Relaxed structures: Fm-3m Ag(110) on Pnma LaLuO3(100)

4 cells of Ag(110) on 1 of LaLuO3(100), with [1-10] along [001]; the film is strained by +1.6% and +0.1% in the plane and −0.6% along its normal. The learned potential PET-MAD placed the film on the substrate, for up to three pairs of terminations. DFT then relaxed up to 6 Å on each side of the interface, with the rest of the substrate held and the rest of the film rigid, and the same atoms of each slab alone.

The interface (Ag32La14Lu14O42), relaxed in r2SCAN+rVV10:
102
Lattice="5.7778 0 0 0 8.2952 0 0 0 44.8" pbc="T T F"
O 3.693 0.135 6.67
O 3.691 4.013 6.67
O 0.62 2.074 7.215
La 2.971 6.224 7.313
Lu 5.632 0.097 7.568
Lu 5.629 4.053 7.566
La 2.863 2.075 7.673
O 5.24 6.221 7.722
O 1.671 4.697 8.708
O 1.673 7.745 8.707
O 4.712 0.478 9.392
O 4.71 3.668 9.391
O 2.211 2.074 10.175
La 0.128 6.221 10.16
Lu 2.869 0.005 10.472
Lu 2.869 4.143 10.473
O 3.552 6.222 10.728
La 5.707 2.074 10.833
O 1.131 4.659 11.68
O 1.131 7.784 11.68
O 4.02 0.511 12.308
O 4.02 3.636 12.308
O 0.673 2.074 13.202
La 2.809 6.221 13.194
Lu 0 0 13.483
Lu 0 4.148 13.483
La 2.969 2.074 13.772
O 5.105 6.221 13.765
O 1.758 4.659 14.658
O 1.758 7.784 14.658
O 4.647 0.511 15.286
O 4.647 3.636 15.286
O 2.216 2.074 16.18
La 0.08 6.221 16.172
Lu 2.889 0 16.461
Lu 2.889 4.148 16.461
O 3.562 6.221 16.743
La 5.698 2.074 16.75
O 1.131 4.659 17.636
O 1.131 7.784 17.636
O 4.02 0.511 18.264
O 4.02 3.636 18.264
O 0.673 2.074 19.158
La 2.809 6.221 19.15
Lu 0 0 19.439
Lu 0 4.148 19.439
La 2.969 2.074 19.728
O 5.105 6.221 19.721
O 1.758 4.659 20.614
O 1.758 7.784 20.614
O 4.627 0.503 21.225
O 4.628 3.644 21.226
La 0.06 6.221 22.105
O 2.23 2.074 22.178
Lu 2.892 0.004 22.423
Lu 2.893 4.143 22.423
La 5.672 2.072 22.715
O 3.534 6.221 22.706
O 1.085 4.614 23.537
O 1.08 7.833 23.532
O 4.074 0.523 24.216
O 4.075 3.626 24.217
O 0.579 2.073 25.122
La 2.909 6.218 25.133
Lu 0.088 4.21 25.333
Lu 0.087 8.231 25.333
O 5.166 6.221 25.549
La 2.844 2.072 25.64
O 2.04 4.331 26.222
O 2.039 8.107 26.218
Ag 4.296 4.146 28.276
Ag 1.391 4.186 28.331
Ag 1.393 8.253 28.329
Ag 4.298 8.293 28.275
Ag 5.725 2.071 29.526
Ag 2.85 2.072 29.579
Ag 5.708 6.22 29.635
Ag 2.859 6.22 29.672
Ag 1.378 0.013 31.086
Ag 4.274 0.008 31.097
Ag 1.379 4.13 31.087
Ag 4.274 4.135 31.097
Ag 2.825 2.071 32.502
Ag 5.712 2.071 32.486
Ag 2.822 6.219 32.523
Ag 5.714 6.219 32.515
Ag 1.379 4.145 33.954
Ag 4.268 4.145 33.954
Ag 1.379 8.292 33.954
Ag 4.268 8.292 33.954
Ag 2.828 2.071 35.361
Ag 5.717 2.071 35.361
Ag 2.828 6.219 35.361
Ag 5.717 6.219 35.361
Ag 1.382 4.145 36.86
Ag 4.271 4.145 36.86
Ag 1.382 8.292 36.86
Ag 4.271 8.292 36.86
Ag 2.823 2.071 38.154
Ag 5.712 2.071 38.154
Ag 2.823 6.218 38.154
Ag 5.712 6.218 38.154

The strained slab of Fm-3m Ag(110) alone (Ag32), relaxed in r2SCAN+rVV10:
32
Lattice="5.7778 0 0 0 8.2952 0 0 0 23.04" pbc="T T F"
Ag 1.386 -0.001 6.599
Ag 4.277 0.003 6.6
Ag 1.388 4.146 6.599
Ag 4.276 4.143 6.601
Ag 2.834 2.07 7.896
Ag 5.724 2.073 7.899
Ag 2.834 6.22 7.893
Ag 5.722 6.219 7.894
Ag 1.39 4.143 9.398
Ag 4.278 4.147 9.399
Ag 1.391 8.291 9.397
Ag 4.28 8.288 9.398
Ag 2.832 2.069 10.799
Ag 5.72 2.069 10.8
Ag 2.831 6.217 10.799
Ag 5.722 6.216 10.799
Ag 1.385 4.142 12.24
Ag 4.274 4.142 12.24
Ag 1.385 8.29 12.24
Ag 4.274 8.29 12.24
Ag 2.834 2.068 13.647
Ag 5.723 2.068 13.647
Ag 2.834 6.216 13.647
Ag 5.723 6.216 13.647
Ag 1.388 4.142 15.146
Ag 4.277 4.142 15.146
Ag 1.388 8.29 15.146
Ag 4.277 8.29 15.146
Ag 2.83 2.068 16.441
Ag 5.719 2.068 16.441
Ag 2.83 6.216 16.441
Ag 5.719 6.216 16.441
